Relaxed structures from a DFT study of these cases:
- MoCl5 adsorbed on a full inhibitor layer of butanethiol (bound by BuSH + OH* → C4H9S* + H2O; 4.1 per nm²) on amorphous WO3 with 4.1 OH per nm² (a model of tungsten's native oxide)
- the reaction MoCl5 → MoCl4* + Cl* at a full inhibitor layer of butanethiol (bound by BuSH + OH* → C4H9S* + H2O; 4.1 per nm²) on amorphous WO3 with 4.1 OH per nm² (a model of tungsten's native oxide)
- the reaction [C4H9S]* + MoCl5 → Cl* + [C4H9S]MoCl4 at a full inhibitor layer of butanethiol (bound by BuSH + OH* → C4H9S* + H2O; 4.1 per nm²) on amorphous WO3 with 4.1 OH per nm² (a model of tungsten's native oxide)
- MoCl5 adsorbed on a full inhibitor layer of butanethiol (bound by BuSH + OH* → C4H9S* + H2O; 4.1 per nm²), less one molecule per cell, on amorphous WO3 with 4.1 OH per nm² (a model of tungsten's native oxide)
- the reaction [C4H9S]* + MoCl5 → Cl* + [C4H9S]MoCl4 at a full inhibitor layer of butanethiol (bound by BuSH + OH* → C4H9S* + H2O; 4.1 per nm²), less one molecule per cell, on amorphous WO3 with 4.1 OH per nm² (a model of tungsten's native oxide)
- the reaction MoCl5 → MoCl4* + Cl* at a full inhibitor layer of butanethiol (bound by BuSH + OH* → C4H9S* + H2O; 4.1 per nm²), less one molecule per cell, on amorphous WO3 with 4.1 OH per nm² (a model of tungsten's native oxide)
- the reaction O-H* + MoCl5 → O-MoCl4* + HCl at a full inhibitor layer of butanethiol (bound by BuSH + OH* → C4H9S* + H2O; 4.1 per nm²), less one molecule per cell, on amorphous WO3 with 4.1 OH per nm² (a model of tungsten's native oxide)

They can include metastable forms and reference structures, such as a clean host or a free molecule. Learned potentials proposed many of the starting structures, and made any amorphous part.

A slab (C20H46O70S5W24), relaxed in r2SCAN+rVV10 with the first 41 atoms held:
165
Lattice="13 0 0 -6.5 11.2583 0 0 0 30" pbc="T T F"
O 9.265 6.312 6
O 4.03 7.802 6.834
O 5.083 1.396 6.901
O 6.802 7.093 6.995
W 8.525 6.497 7.505
O 9.619 2.319 7.848
W 5.19 7.299 7.954
O -4.59 11.031 8.09
O 8.461 4.839 8.161
O -3.351 7.589 8.39
W 5.209 1.922 8.495
O -0.436 8.037 8.541
O 4.078 3.421 8.591
O 6.772 2.964 8.651
O 0 2.267 8.779
O 4.562 5.848 8.786
O 1.914 5.646 9.039
W 8.707 3.062 9.056
O 5.324 8.605 9.173
O 6.236 0.538 9.312
O -2.498 9.727 9.434
O 3.776 1.086 9.534
O 7.17 6.813 9.628
W -1.751 8.041 9.59
W 3.143 4.679 9.686
W -3.952 10.958 9.659
O -5.116 9.355 10.006
O -2.032 6.262 10.066
O 8.383 1.628 10.191
O 9.856 3.882 10.182
O 2.038 3.284 10.321
W 0.402 2.379 10.408
O 1.269 0.734 10.642
W 6.707 8.163 10.662
O -0.513 4.042 10.75
W 7.045 0.512 11.014
O 11.819 1.503 11.228
O 2.555 7.682 11.188
O 1.342 10.29 11.179
O 3.686 5.254 11.291
O -0.996 8.367 11.286
O 5.659 9.82 11.3
W -1.918 4.98 11.405
O 5.25 7.288 11.647
O 5.373 0.2 11.765
O -3.466 10.417 11.789
O 9.274 5.674 12.011
O 7.734 7.833 12.179
W 5.094 11.225 12.194
W 3.574 7.026 12.359
O -1.012 6.058 12.474
O 7.276 1.64 12.558
O 3.172 1.709 12.63
O 10.634 3.627 12.726
O 3.43 10.981 12.697
O 0.464 2.595 12.838
W 3.881 0.199 12.953
W -0.901 8.24 13.225
O -2.722 7.752 13.277
O 0.995 8.83 13.308
W 8.73 6.709 13.366
O 2.246 6.159 13.542
O 3.646 8.474 13.546
O 6.076 11.203 13.646
O 7.183 5.788 13.901
O -1.368 9.794 13.85
O 4.544 5.88 14.056
O 5.271 1.114 14.199
O 2.324 3.704 14.308
W 2.328 9.701 14.253
O 7.954 0.038 14.416
W 6.951 1.7 14.461
O 8.723 2.721 14.454
W 0.634 3.024 14.522
W 10.267 3.615 14.514
O -3.749 10.869 14.493
O 9.675 5.338 14.569
O -0.805 4.114 14.805
O 11.084 1.839 14.88
O 8.332 8.025 14.926
O 6.411 3.408 15.003
W 2.861 5.38 15.147
W 5.937 5.225 15.168
S -0.499 7.028 15.229
O 3.978 10.496 15.275
O 0.592 1.516 15.493
W -4.613 9.7 15.572
W 11.815 0.34 15.704
O 1.921 9.034 15.802
O 4.259 4.557 16
O 6.705 10.206 16.009
H 2.358 7.768 16.144
O 2.812 6.838 16.201
H -0.34 9.21 16.285
O 6.293 6.285 16.457
C -0.777 8.255 16.57
H -1.852 8.388 16.686
S 7.135 1.046 16.754
H 2.806 2.424 16.756
S 1.307 4.334 16.83
O -3.742 9.641 17.038
H 5.564 2.839 17.147
S 9.886 3.342 17.119
H -3.064 6.306 17.29
O 11.547 0.713 17.352
H 8.272 6.879 17.444
H 4.909 1.256 17.552
C 2.39 3.034 17.56
S 8.319 4.546 17.604
C 5.788 1.902 17.651
H 0.809 7.254 17.652
C 9.018 6.21 17.876
C -0.148 7.739 17.858
H 0.748 1.729 18.026
H -0.968 3.108 17.982
H 3.214 3.557 18.047
H -0.786 6.964 18.302
C -1.832 3.654 18.364
H -1.584 4.717 18.361
H 0.79 9.575 18.399
H 2.883 0.477 18.471
C 1.589 2.201 18.541
C 0.072 8.879 18.843
H -0.858 9.444 18.966
C 6.116 2.144 19.119
H -2.556 8.209 19.107
C 2.414 1.116 19.226
H 7.025 2.748 19.194
H 1.164 2.862 19.303
C 9.207 6.471 19.366
H -4.24 8.577 19.352
H 5.308 2.765 19.528
H 7.084 0.283 19.572
H -5.743 11.024 19.564
H 10.668 2.045 19.679
C 10.715 3.137 19.719
C -3.435 7.917 19.685
H 3.226 1.576 19.8
H -3.016 5.811 19.762
H 5.36 0.284 19.884
H 9.698 3.492 19.921
H 8.283 6.2 19.889
C 6.267 0.893 19.968
C 1.544 0.261 20.138
H 1.517 7.854 20.087
C 0.571 8.39 20.193
H -4.372 10.749 20.644
H -0.361 3.202 20.687
H -0.148 7.707 20.654
H -1.283 4.683 20.837
H 1.06 0.872 20.905
C -1.37 3.59 20.852
H 0.732 9.219 20.885
C -3.171 8.113 21.172
C 6.535 1.226 21.429
H -2.815 9.123 21.386
H 7.454 1.809 21.533
H -2.41 7.416 21.531
H -4.076 7.945 21.76
H 5.72 1.819 21.853
H 6.641 0.326 22.036
H 11.042 2.041 22.248
C 11.116 3.13 22.209
H 10.122 3.537 22.408
H -1.223 3.45 23.016

A slab (C20H46O70S5W24), relaxed in r2SCAN+rVV10 with the first 41 atoms held:
165
Lattice="13 0 0 -6.5 11.2583 0 0 0 30" pbc="T T F"
O 9.265 6.312 6
O 4.03 7.802 6.834
O 5.083 1.396 6.901
O 6.802 7.093 6.995
W 8.525 6.497 7.505
O 9.619 2.319 7.848
W 5.19 7.299 7.954
O -4.59 11.031 8.09
O 8.461 4.839 8.161
O -3.351 7.589 8.39
W 5.209 1.922 8.495
O -0.436 8.037 8.541
O 4.078 3.421 8.591
O 6.772 2.964 8.651
O 0 2.267 8.779
O 4.562 5.848 8.786
O 1.914 5.646 9.039
W 8.707 3.062 9.056
O 5.324 8.605 9.173
O 6.236 0.538 9.312
O -2.498 9.727 9.434
O 3.776 1.086 9.534
O 7.17 6.813 9.628
W -1.751 8.041 9.59
W 3.143 4.679 9.686
W -3.952 10.958 9.659
O -5.116 9.355 10.006
O -2.032 6.262 10.066
O 8.383 1.628 10.191
O 9.856 3.882 10.182
O 2.038 3.284 10.321
W 0.402 2.379 10.408
O 1.269 0.734 10.642
W 6.707 8.163 10.662
O -0.513 4.042 10.75
W 7.045 0.512 11.014
O 11.819 1.503 11.228
O 2.555 7.682 11.188
O 1.342 10.29 11.179
O 3.686 5.254 11.291
O -0.996 8.367 11.286
O 5.688 9.822 11.277
W -1.921 4.948 11.452
O 5.266 7.294 11.624
O 5.381 0.16 11.768
O -3.492 10.392 11.788
O 9.235 5.723 12.001
O 7.721 7.879 12.225
W 5.123 11.222 12.179
W 3.576 7.028 12.367
O 7.215 1.72 12.503
O -1.011 6.113 12.478
O 3.218 1.685 12.604
O 10.611 3.725 12.74
O 3.459 10.966 12.654
O 0.559 2.555 12.773
W 3.879 0.161 12.947
W -0.72 8.198 13.187
W 8.778 6.791 13.348
O -2.733 7.749 13.298
O 1.035 8.761 13.255
O 2.232 6.135 13.506
O 3.637 8.455 13.546
O 6.082 11.191 13.643
O -1.339 9.714 13.747
O 4.517 5.739 13.96
O 7.229 5.877 14.03
O 5.259 1.023 14.237
O 7.946 0.046 14.26
O 2.392 3.648 14.32
W 2.381 9.802 14.275
W 6.832 1.869 14.375
O 8.702 2.794 14.455
W 0.65 3.032 14.457
O -3.714 10.883 14.52
O -0.763 4.131 14.607
O 9.689 5.425 14.566
O 6.214 3.492 14.676
W 10.217 3.683 14.686
O 11.048 1.854 14.841
O -4.649 8.109 14.96
W 2.884 5.345 15.089
O 3.95 10.503 15.247
W 5.946 5.585 15.324
S -0.528 7.093 15.259
O 0.535 1.554 15.476
W -4.624 9.761 15.627
W 11.794 0.398 15.693
O 1.82 9.098 15.75
O 5.786 7.131 16.01
H 2.276 7.739 16.039
O 6.685 10.283 16.031
O 4.284 4.698 16.058
O 2.77 6.858 16.086
H -0.565 9.348 16.166
C -0.848 8.37 16.55
S 7.263 1.244 16.624
S 1.175 4.429 16.718
H -1.924 8.356 16.731
H 2.66 2.514 16.873
S 10.282 3.695 17.02
H -3.41 5.981 17.033
O -3.776 9.696 17.108
H 5.294 2.561 17.164
H 5.02 0.81 17.301
O 11.471 0.753 17.322
S 7.02 4.779 17.253
H -1.664 5.812 17.294
C 5.719 1.623 17.527
C 2.193 3.175 17.606
C -2.642 5.428 17.581
H 0.96 7.86 17.629
C -0.09 8.063 17.834
H 0.459 1.99 18.056
H 2.986 3.731 18.11
H 4.462 6.143 18.101
H 6.773 6.98 18.21
H -0.486 7.161 18.309
H 0.327 10.098 18.311
C 1.318 2.411 18.584
C 6.546 5.973 18.563
C -0.187 9.254 18.783
H -1.237 9.553 18.899
H 1.896 1.557 18.958
C 6.024 1.694 19.017
C 5.079 5.857 18.955
H -3.996 7.321 19.046
C -2.859 5.493 19.085
H 6.635 2.583 19.21
H 4.848 4.809 19.183
H 6.633 0.832 19.309
H -2.288 7.566 19.28
H 0.357 4.162 19.373
H 9.292 4.856 19.358
H 7.197 5.732 19.406
H 4.144 2.581 19.579
H -1.988 5.074 19.6
C -3.121 6.918 19.565
H 4.162 0.832 19.656
C 0.827 3.25 19.757
C 4.761 1.724 19.869
H -1.038 2.195 20.03
H 5.035 7.763 19.961
H 1.478 8.67 20.038
C 0.429 8.957 20.142
C 4.721 6.732 20.157
H 3.631 6.757 20.241
H 1.686 3.576 20.357
C -0.167 2.487 20.621
H -0.094 8.135 20.64
H 0.385 9.827 20.801
H 0.28 1.573 21.021
C -3.327 6.987 21.071
C 5.073 1.799 21.357
H 8.837 6.355 21.384
H -3.539 8.006 21.399
H -0.512 3.086 21.465
C 5.313 6.243 21.473
H 6.405 6.253 21.46
H 5.666 2.688 21.587
H -2.44 6.64 21.606
H 5.649 0.928 21.679
H 4.993 5.219 21.684
H 4.162 1.838 21.956
H 4.994 6.87 22.308

A slab (C20Cl5H46MoO70S5W24, net moment 0.3 μB), relaxed in r2SCAN+rVV10 with the first 41 atoms held:
171
Lattice="13 0 0 -6.5 11.2583 0 0 0 30" pbc="T T F"
O 9.265 6.312 6
O 4.03 7.802 6.834
O 5.083 1.396 6.901
O 6.802 7.093 6.995
W 8.525 6.497 7.505
O 9.619 2.319 7.848
W 5.19 7.299 7.954
O -4.59 11.031 8.09
O 8.461 4.839 8.161
O -3.351 7.589 8.39
W 5.209 1.922 8.495
O -0.436 8.037 8.541
O 4.078 3.421 8.591
O 6.772 2.964 8.651
O 0 2.267 8.779
O 4.562 5.848 8.786
O 1.914 5.646 9.039
W 8.707 3.062 9.056
O 5.324 8.605 9.173
O 6.236 0.538 9.312
O -2.498 9.727 9.434
O 3.776 1.086 9.534
O 7.17 6.813 9.628
W -1.751 8.041 9.59
W 3.143 4.679 9.686
W -3.952 10.958 9.659
O -5.116 9.355 10.006
O -2.032 6.262 10.066
O 8.383 1.628 10.191
O 9.856 3.882 10.182
O 2.038 3.284 10.321
W 0.402 2.379 10.408
O 1.269 0.734 10.642
W 6.707 8.163 10.662
O -0.513 4.042 10.75
W 7.045 0.512 11.014
O 11.819 1.503 11.228
O 2.555 7.682 11.188
O 1.342 10.29 11.179
O 3.686 5.254 11.291
O -0.996 8.367 11.286
O 5.698 9.84 11.299
W -1.926 4.932 11.451
O 5.264 7.301 11.624
O 5.38 0.16 11.77
O -3.492 10.393 11.793
O 9.218 5.724 11.992
O 7.707 7.896 12.236
W 5.117 11.237 12.176
W 3.574 7.016 12.364
O 7.214 1.726 12.496
O -1.027 6.109 12.489
O 3.208 1.681 12.625
O 3.456 10.982 12.635
O 10.614 3.726 12.749
O 0.55 2.567 12.799
W 3.885 0.161 12.95
W -0.798 8.165 13.187
O 1.015 8.744 13.231
W 8.75 6.78 13.339
O -2.753 7.762 13.27
O 2.227 6.158 13.525
O 3.654 8.474 13.525
O 6.047 11.231 13.692
O -1.344 9.708 13.752
O 4.505 5.73 13.966
O 7.223 5.862 14.008
O 7.964 0.05 14.22
O 5.268 1.023 14.237
W 2.296 9.749 14.174
O 2.411 3.667 14.342
W 6.838 1.874 14.378
O 8.726 2.799 14.445
W 0.676 3.043 14.483
O -3.69 10.855 14.529
O -0.797 4.08 14.65
O 9.697 5.467 14.565
O 6.222 3.494 14.697
W 10.204 3.727 14.718
O 11.013 1.808 14.989
O -4.613 8.069 14.979
W 2.882 5.376 15.119
O 3.994 10.478 15.238
W 5.947 5.598 15.333
S -0.523 7.1 15.25
O 0.55 1.548 15.461
W 11.813 0.329 15.596
W -4.578 9.723 15.638
O 1.84 9.136 15.722
O 5.794 7.174 15.942
H 2.312 7.792 16.049
O 6.718 10.257 15.986
O 4.282 4.743 16.093
O 2.79 6.904 16.087
H -0.587 9.344 16.172
S 7.299 1.231 16.599
C -0.834 8.358 16.564
S 1.1 4.493 16.703
H -1.905 8.314 16.768
S 10.135 3.727 17.033
H 5.391 2.622 17.139
O -3.751 9.669 17.127
H 5.032 0.886 17.247
H -1.646 5.776 17.198
H -3.403 6.027 17.192
S 6.988 4.851 17.284
C 5.764 1.661 17.5
H 3.022 3.293 17.584
C -2.588 5.435 17.625
H 1.004 7.856 17.596
Cl 11.554 0.706 17.777
H 1.494 2.409 17.81
C -0.04 8.06 17.826
C 1.98 3.382 17.891
H 5.47 6.409 18.295
H 7.12 7.02 18.318
H -0.423 7.163 18.321
H 0.376 10.107 18.261
C 6.504 6.139 18.513
H 2.16 6.035 18.845
C -0.109 9.263 18.764
H -1.156 9.551 18.921
C 6.039 1.701 18.994
C -2.585 5.468 19.145
H 6.823 2.435 19.205
H 3.628 5.156 19.22
H 6.426 0.735 19.328
C 1.844 3.955 19.293
H -2.264 7.606 19.258
H -3.935 7.126 19.386
H 3.966 1.373 19.481
H 4.459 3.059 19.487
H 0.783 4.072 19.537
H 9.699 4.74 19.541
H -1.607 5.141 19.514
C 2.576 5.272 19.512
O 9.016 0.778 19.665
C -2.921 6.851 19.697
C 4.778 2.051 19.775
C 6.643 5.635 19.934
H 2.226 3.197 19.987
H 1.632 8.763 19.953
H 5.978 4.777 20.084
H 7.656 5.27 20.12
C 0.573 8.993 20.095
H 0.111 8.147 20.611
H 5.312 7.155 20.686
Cl -1.341 2.328 20.758
H 7.008 7.561 20.826
H 0.514 9.858 20.756
C 6.294 6.736 20.933
C 2.488 5.74 20.958
Mo 9.725 1.077 21.133
H 2.957 6.716 21.097
C -2.814 6.89 21.215
C 4.995 1.985 21.28
H 1.446 5.826 21.277
Cl 4.635 10.495 21.349
H -1.801 6.643 21.541
H 5.282 0.977 21.589
H 5.797 2.657 21.592
H 2.98 5.033 21.631
H -3.063 7.877 21.608
Cl 8.743 3.115 21.738
H -3.486 6.159 21.672
H 4.088 2.256 21.825
C 6.293 6.227 22.367
H 5.559 5.428 22.495
H 7.269 5.822 22.644
Cl 8.4 0.123 22.76
H 6.046 7.026 23.067

A slab (C20Cl5H46MoO70S5W24, net moment 1 μB), relaxed in r2SCAN+rVV10 with the first 41 atoms held:
171
Lattice="13 0 0 -6.5 11.2583 0 0 0 30" pbc="T T F"
O 9.265 6.312 6
O 4.03 7.802 6.834
O 5.083 1.396 6.901
O 6.802 7.093 6.995
W 8.525 6.497 7.505
O 9.619 2.319 7.848
W 5.19 7.299 7.954
O -4.59 11.031 8.09
O 8.461 4.839 8.161
O -3.351 7.589 8.39
W 5.209 1.922 8.495
O -0.436 8.037 8.541
O 4.078 3.421 8.591
O 6.772 2.964 8.651
O 0 2.267 8.779
O 4.562 5.848 8.786
O 1.914 5.646 9.039
W 8.707 3.062 9.056
O 5.324 8.605 9.173
O 6.236 0.538 9.312
O -2.498 9.727 9.434
O 3.776 1.086 9.534
O 7.17 6.813 9.628
W -1.751 8.041 9.59
W 3.143 4.679 9.686
W -3.952 10.958 9.659
O -5.116 9.355 10.006
O -2.032 6.262 10.066
O 8.383 1.628 10.191
O 9.856 3.882 10.182
O 2.038 3.284 10.321
W 0.402 2.379 10.408
O 1.269 0.734 10.642
W 6.707 8.163 10.662
O -0.513 4.042 10.75
W 7.045 0.512 11.014
O 11.819 1.503 11.228
O 2.555 7.682 11.188
O 1.342 10.29 11.179
O 3.686 5.254 11.291
O -0.996 8.367 11.286
O 5.69 9.84 11.269
W -1.92 4.95 11.452
O 5.258 7.317 11.631
O 5.374 0.165 11.759
O -3.493 10.377 11.771
O 9.243 5.715 11.978
O 7.721 7.882 12.216
W 5.108 11.224 12.168
W 3.57 7.032 12.377
O 7.208 1.712 12.518
O -1.008 6.111 12.471
O 3.18 1.672 12.575
O 3.454 10.976 12.602
O 0.517 2.569 12.827
O 10.681 3.733 12.783
W 3.865 0.161 12.928
W -0.804 8.177 13.201
O 1.001 8.71 13.246
W 8.753 6.756 13.339
O -2.751 7.747 13.29
O 2.222 6.116 13.495
O 3.615 8.441 13.582
O -1.366 9.723 13.741
O 6.032 11.142 13.695
O 4.521 5.718 13.92
O 7.209 5.826 13.92
O 7.95 0.034 14.233
O 5.222 1.034 14.214
O 2.438 3.611 14.275
W 2.244 9.693 14.291
W 6.822 1.812 14.404
O 8.737 2.803 14.476
W 0.687 2.988 14.522
O -3.743 10.867 14.489
O 9.692 5.459 14.553
W 10.214 3.706 14.7
O 6.276 3.44 14.795
O -0.752 4.048 14.807
O 11.03 1.767 14.875
W 2.931 5.291 15.037
O -4.643 8.076 14.958
W 5.983 5.62 15.323
S -0.526 7.133 15.268
O 3.924 10.452 15.268
O 0.553 1.46 15.438
W 11.769 0.292 15.562
W -4.648 9.742 15.598
O 5.838 7.228 15.819
O 1.69 9.124 15.785
O 6.641 10.219 15.999
O 4.374 4.766 16.069
O 2.544 6.723 16.08
H -1.366 9.225 16.149
H 3.052 2.296 16.48
H -2.387 7.824 16.542
C -1.36 8.198 16.511
S 7.308 1.06 16.586
S 1.476 4.111 16.801
S 10.059 3.623 17.014
H -0.975 4.978 17.09
H 2.453 6.822 17.075
O -3.837 9.728 17.092
S 7.261 5.02 17.159
C 2.677 2.826 17.359
H 5.783 2.766 17.405
Cl 11.455 0.833 17.709
C -1.845 4.885 17.737
H -2.407 5.824 17.689
H 7.118 7.359 17.72
C 6.164 1.819 17.789
H 3.507 3.388 17.792
H 5.327 1.119 17.875
C -0.697 8.086 17.873
H 0.238 8.648 17.865
H 1.119 1.478 17.992
H -0.428 7.047 18.082
Cl 4.645 8.683 18.126
C 7.529 6.486 18.226
H 8.616 6.594 18.303
C 2.055 1.891 18.379
H 2.731 1.033 18.495
H -1.842 9.659 18.805
H -2.593 8.09 18.896
H 7.65 2.773 18.979
C -1.625 8.599 18.975
C 6.887 2.002 19.117
Cl 2.333 6.737 19.07
H -1.052 3.514 19.183
C -1.47 4.527 19.163
O 1.841 9.924 19.242
H 7.413 1.078 19.379
H -0.656 5.197 19.467
H 5.824 6.196 19.488
H 1.226 3.451 19.606
C 6.909 6.293 19.597
C 1.823 2.544 19.736
H 9.534 4.027 19.791
Mo 3.05 8.936 19.805
H 5.293 3.216 19.925
H 4.454 0.81 19.965
H 7.273 5.362 20.047
H 6.901 8.401 20.03
H 2.786 2.878 20.138
C -2.625 4.635 20.148
H -2.978 5.674 20.169
C 5.936 2.389 20.25
H 0.162 1.286 20.35
C -1.051 8.402 20.371
C 7.235 7.475 20.509
H -0.137 8.978 20.51
H -0.803 7.354 20.557
H 8.323 7.554 20.622
C 5.094 1.22 20.75
C 1.141 1.603 20.718
Cl 4.532 10.424 20.823
H 1.734 0.698 20.872
H 5.735 0.411 21.106
H 6.532 2.778 21.081
H -1.766 8.719 21.133
C -2.229 4.191 21.549
H 4.444 1.522 21.573
H 11.081 3.143 21.55
H 0.996 2.077 21.69
H 5.489 7.274 21.781
H -1.395 4.787 21.925
C 6.576 7.334 21.873
Cl 2.494 8.171 21.918
H 9.942 4.295 22.25
H 6.917 6.431 22.384
H 6.8 8.191 22.51

A slab (C20H46O70S5W24), relaxed in r2SCAN+rVV10 with the first 41 atoms held:
165
Lattice="13 0 0 -6.5 11.2583 0 0 0 30" pbc="T T F"
O 9.265 6.312 6
O 4.03 7.802 6.834
O 5.083 1.396 6.901
O 6.802 7.093 6.995
W 8.525 6.497 7.505
O 9.619 2.319 7.848
W 5.19 7.299 7.954
O -4.59 11.031 8.09
O 8.461 4.839 8.161
O -3.351 7.589 8.39
W 5.209 1.922 8.495
O -0.436 8.037 8.541
O 4.078 3.421 8.591
O 6.772 2.964 8.651
O 0 2.267 8.779
O 4.562 5.848 8.786
O 1.914 5.646 9.039
W 8.707 3.062 9.056
O 5.324 8.605 9.173
O 6.236 0.538 9.312
O -2.498 9.727 9.434
O 3.776 1.086 9.534
O 7.17 6.813 9.628
W -1.751 8.041 9.59
W 3.143 4.679 9.686
W -3.952 10.958 9.659
O -5.116 9.355 10.006
O -2.032 6.262 10.066
O 8.383 1.628 10.191
O 9.856 3.882 10.182
O 2.038 3.284 10.321
W 0.402 2.379 10.408
O 1.269 0.734 10.642
W 6.707 8.163 10.662
O -0.513 4.042 10.75
W 7.045 0.512 11.014
O 11.819 1.503 11.228
O 2.555 7.682 11.188
O 1.342 10.29 11.179
O 3.686 5.254 11.291
O -0.996 8.367 11.286
O 5.674 9.737 11.389
W -1.907 4.953 11.453
O 5.294 7.234 11.61
O 5.393 0.209 11.805
O -3.471 10.396 11.814
O 9.268 5.719 12.022
O 7.766 7.893 12.216
W 5.144 11.228 12.21
W 3.594 7.025 12.355
O 7.285 1.74 12.502
O -0.981 6.121 12.468
O 3.425 10.883 12.561
O 3.21 1.659 12.697
O 0.571 2.688 12.714
O 10.678 3.742 12.773
W 3.894 0.134 12.988
W -0.721 8.191 13.183
O 1.056 8.774 13.188
W 8.781 6.813 13.339
O -2.701 7.755 13.317
O -6.323 11.106 13.357
O 3.697 8.454 13.51
O 2.295 6.156 13.554
O -1.293 9.731 13.737
O 4.592 5.713 13.967
O 7.247 5.886 13.971
O 2.489 3.687 14.25
W 2.371 9.795 14.162
O 7.93 0.054 14.328
O 5.32 1.072 14.3
W 6.9 1.865 14.351
W 0.744 3.084 14.411
O 8.853 2.736 14.534
O 11.254 1.853 14.58
O 9.724 5.435 14.601
O -3.586 10.836 14.606
W 10.299 3.732 14.708
O -0.696 4.159 14.73
W 11.987 0.249 14.809
O 6.409 3.493 14.836
O -4.606 8.079 14.973
W 3.014 5.331 15.102
O 4.024 10.513 15.118
O 0.695 1.532 15.275
S -0.422 7.149 15.256
W 6.038 5.625 15.365
O 1.956 8.997 15.637
W -4.612 9.737 15.638
O 5.829 7.206 15.945
O 6.673 10.272 15.873
H 2.329 7.714 16.014
O 4.449 4.726 16.113
O 2.752 6.782 16.139
H -0.784 9.379 16.173
H 2.929 2.279 16.457
C -0.938 8.364 16.538
H -2.007 8.187 16.687
S 7.429 1.321 16.782
S 1.483 4.197 16.789
S 10.352 3.483 17.035
O 0.982 11.112 17.099
H -0.939 5.147 17.157
S 7.405 5.078 17.185
O -3.916 9.658 17.196
C 2.528 2.785 17.337
H 5.653 2.876 17.321
H -2.538 5.829 17.481
H 5.222 1.163 17.591
H 7.172 7.428 17.635
H 0.801 1.564 17.724
C 5.994 1.926 17.733
C -1.868 4.993 17.704
H 0.825 8.582 17.727
C -0.166 8.138 17.828
H 3.366 3.232 17.875
H -0.027 7.068 18.015
C 1.733 1.843 18.227
C 7.542 6.586 18.215
H 2.306 0.914 18.335
H 8.61 6.732 18.393
H -1.091 9.828 18.768
C -0.894 8.778 19.006
H -1.875 8.301 19.135
C 6.454 2.058 19.184
H 7.145 2.905 19.233
C -1.616 4.827 19.194
H 5.727 6.297 19.318
H -1.074 3.89 19.354
H 7.022 1.163 19.459
H 0.94 3.391 19.486
H -0.944 5.632 19.517
C 6.79 6.457 19.527
H 4.106 0.536 19.584
C 1.427 2.419 19.603
H 9.397 4.135 19.645
H 4.631 3.025 19.822
H 6.625 8.58 19.81
H -0.41 1.319 19.938
H -3.331 5.832 20.004
H 2.366 2.615 20.128
C 10.129 4.84 20.056
H 7.141 5.577 20.078
C 5.316 2.25 20.186
H 0.855 9.233 20.193
C -0.083 8.682 20.29
C 0.551 1.49 20.43
C 6.97 7.711 20.379
C 4.561 0.96 20.481
H 0.168 7.643 20.521
H 1.03 0.516 20.56
H 8.039 7.871 20.562
H 5.244 0.208 20.884
H 5.739 2.637 21.118
H -0.63 9.088 21.143
H 3.766 1.115 21.212
H 0.352 1.9 21.422
C -2.576 4.494 21.509
H 5.152 7.489 21.536
H 10.839 3.486 21.591
C 6.223 7.624 21.702
H -1.848 5.188 21.936
H 9.523 4.536 22.122
H 6.576 6.779 22.297
H 6.357 8.53 22.295
